Relaxed crystal structures

Bi2Cd3OF10 (P1), relaxed in r2SCAN+rVV10:
{"group": "P1", "cell": {"a": 6.799, "b": 6.95, "c": 5.521, "alpha": 66.46, "beta": 65.77, "gamma": 79.42}, "sites": [["Bi", "1a", 0, 0, 0], ["Bi", "1a", 0.1468, 0.5624, 0.6698], ["Cd", "1a", 0.3874, 0.2037, 0.2772], ["Cd", "1a", 0.6135, 0.7916, 0.8285], ["Cd", "1a", 0.7657, 0.3505, 0.5187], ["O", "1a", 0.0508, 0.2918, 0.6359], ["F", "1a", -0.0293, 0.9152, 0.6543], ["F", "1a", 0.2887, 0.7804, 0.2092], ["F", "1a", 0.8689, 0.6657, 0.4898], ["F", "1a", 0.3377, 0.9257, 0.6785], ["F", "1a", 0.8271, 0.5634, 1.063], ["F", "1a", 0.1519, 0.2289, 0.079], ["F", "1a", 0.7214, 0.1065, 0.3543], ["F", "1a", 0.6333, 0.0629, 0.9575], ["F", "1a", 0.4547, 0.4083, 0.4605], ["F", "1a", 0.49, 0.4902, 0.8766]]}

Bi2Hg3OF10 (P1), relaxed in r2SCAN+rVV10:
{"group": "P1", "cell": {"a": 6.684, "b": 7.2, "c": 5.616, "alpha": 65.65, "beta": 66.48, "gamma": 79.26}, "sites": [["Bi", "1a", 0, 0, 0], ["Bi", "1a", 0.1576, 0.5338, 0.6641], ["Hg", "1a", 0.4143, 0.1943, 0.2581], ["Hg", "1a", 0.5852, 0.7738, 0.8548], ["Hg", "1a", 0.8072, 0.3646, 0.4507], ["O", "1a", 0.0932, 0.2831, 0.5402], ["F", "1a", 0.9041, 0.7094, 0.9726], ["F", "1a", 0.2665, 0.7973, 0.2087], ["F", "1a", 0.8737, 0.6761, 0.5075], ["F", "1a", 0.2748, 0.8976, 0.673], ["F", "1a", 0.8606, 0.3483, -0.0071], ["F", "1a", 0.2575, 0.2004, -0.0658], ["F", "1a", 0.7013, 0.0457, 0.4327], ["F", "1a", 0.6635, 0.0557, 0.9443], ["F", "1a", 0.5132, 0.4647, 0.3705], ["F", "1a", 0.4346, 0.5076, 0.8797]]}

Bi2Cd3OF10 (Pm), relaxed in r2SCAN+rVV10:
{"group": "Pm", "cell": {"a": 3.829, "b": 3.881, "c": 14.558, "beta": 93.04}, "sites": [["Bi", "1a", 0, 0, 0.134], ["Bi", "1a", 0.2752, 0, 0.911], ["Cd", "1b", 0.5407, 0.5, 0.339], ["Cd", "1a", 0.0773, 0, 0.5214], ["Cd", "1b", 0.6121, 0.5, 0.7036], ["O", "1a", 0.4962, 0, 0.0495], ["F", "1b", 0.0242, 0.5, 0.0515], ["F", "1b", 0.5712, 0.5, 0.9164], ["F", "1a", 0.5263, 0, 0.2519], ["F", "1b", 0.0206, 0.5, 0.2422], ["F", "1a", 0.5595, 0, 0.4337], ["F", "1b", 0.0582, 0.5, 0.4258], ["F", "1a", 0.5971, 0, 0.6179], ["F", "1b", 0.0953, 0.5, 0.6067], ["F", "1a", 0.6365, 0, 0.8015], ["F", "1b", 0.1222, 0.5, 0.7873]]}

Bi2Cd3OF10 (R-3m), relaxed in r2SCAN+rVV10:
{"group": "R-3m", "cell": {"a": 7.918, "c": 48.561}, "sites": [["Bi", "6c", 0, 0, 0.2143], ["Bi", "18h", 0.1552, 0.8448, 0.1293], ["Cd", "3a", 0, 0, 0], ["Cd", "6c", 0, 0, 0.3936], ["Cd", "9e", 0.5, 0, 0], ["Cd", "18h", 0.1622, 0.8378, 0.7275], ["O", "6c", 0, 0, 0.1393], ["O", "6c", 0, 0, 0.2563], ["F", "6c", 0, 0, 0.0486], ["F", "6c", 0, 0, 0.3466], ["F", "18g", 0.3373, 0, 0.5], ["F", "18h", 0.1546, 0.8454, 0.892], ["F", "18h", 0.1585, 0.8415, 0.5894], ["F", "18h", 0.161, 0.839, 0.4493], ["F", "18h", 0.1636, 0.8364, 0.3789], ["F", "18h", 0.1642, 0.8358, 0.9852]]}

Bi2Cd3OF10 (C2), relaxed in r2SCAN+rVV10:
{"group": "C2", "cell": {"a": 13.61, "b": 7.967, "c": 16.358, "beta": 106.06}, "sites": [["Bi", "4c", 0.0525, 0, 0.3924], ["Bi", "4c", 0.0588, 0.5265, 0.4004], ["Bi", "4c", 0.2035, 0.2727, 0.606], ["Bi", "4c", 0.2062, 0.7504, 0.6302], ["Cd", "2a", 0, 0.2624, 0], ["Cd", "2a", 0, 0.7591, 0], ["Cd", "4c", 0.1034, 0.2659, 0.8122], ["Cd", "4c", 0.1083, 0.7593, 0.8124], ["Cd", "4c", 0.1478, 0.0205, 0.1847], ["Cd", "4c", 0.149, 0.503, 0.1893], ["Cd", "4c", 0.2498, 0.012, 0.9985], ["O", "4c", 0.1424, 0.768, 0.4107], ["O", "4c", 0.2451, 0.2639, 0.236], ["F", "2b", 0, 0.3499, 0.5], ["F", "2b", 0, 0.6794, 0.5], ["F", "4c", 0.0019, 0.9942, 0.2381], ["F", "4c", 0.004, 0.5197, 0.2415], ["F", "4c", 0.0407, 0.2601, 0.1426], ["F", "4c", 0.0516, 0.7581, 0.1414], ["F", "4c", 0.0546, 0.7834, 0.6663], ["F", "4c", 0.0564, 0.2277, 0.6745], ["F", "4c", 0.0987, 0.0126, 0.043], ["F", "4c", 0.0993, 0.5086, 0.0453], ["F", "4c", 0.1033, 0.0083, 0.5493], ["F", "4c", 0.1297, 0.5076, 0.6532], ["F", "4c", 0.1473, 0.2497, 0.4276], ["F", "4c", 0.1518, 0.7615, 0.9537], ["F", "4c", 0.1535, 0.2626, 0.9579], ["F", "4c", 0.1846, 0.0235, 0.3297], ["F", "4c", 0.1993, 0.0278, 0.8551], ["F", "4c", 0.1994, 0.5, 0.8573], ["F", "4c", 0.1993, 0.5071, 0.5172], ["F", "4c", 0.2054, 0.5084, 0.3402], ["F", "4c", 0.2403, 0.765, 0.2487]]}

Bi2In3O4F7 (Aem2), relaxed in r2SCAN+rVV10:
{"group": "Aem2", "cell": {"a": 5.308, "b": 28.007, "c": 5.481}, "sites": [["Bi", "8d", 0.2278, 0.0599, 0.25], ["In", "8d", 0.2015, 0.1586, 0.7111], ["In", "4c", 0.2034, 0.25, 0.2652], ["O", "8d", 0.0463, 0.1052, -0.0343], ["O", "8d", 1.036, 0.2025, -0.0082], ["F", "4a", 0, 0, 0.0238], ["F", "4b", 0.5, 0, 0.983], ["F", "8d", 0.586, 0.0926, 0.1161], ["F", "8d", 0.5747, 0.1695, 0.8563], ["F", "4c", 0.5769, 0.25, 0.1169]]}

Bi2In3O4F7 (P2/c), relaxed in r2SCAN+rVV10:
{"group": "P2/c", "cell": {"a": 14.299, "b": 5.26, "c": 5.522, "beta": 100.63}, "sites": [["Bi", "4g", 0.3811, 0.2214, 0.4037], ["In", "2e", 0, 0.1969, 0.25], ["In", "4g", 0.1871, 0.2, 0.8624], ["O", "4g", 0.0961, 0.0086, 0.5698], ["O", "4g", 0.2871, 0.0259, 0.6354], ["F", "2f", 0.5, 0.9604, 0.25], ["F", "4g", 0.0837, 0.4854, 0.9016], ["F", "4g", 0.2484, 0.4583, 0.2223], ["F", "4g", 0.4105, 0.3449, 0.0151]]}
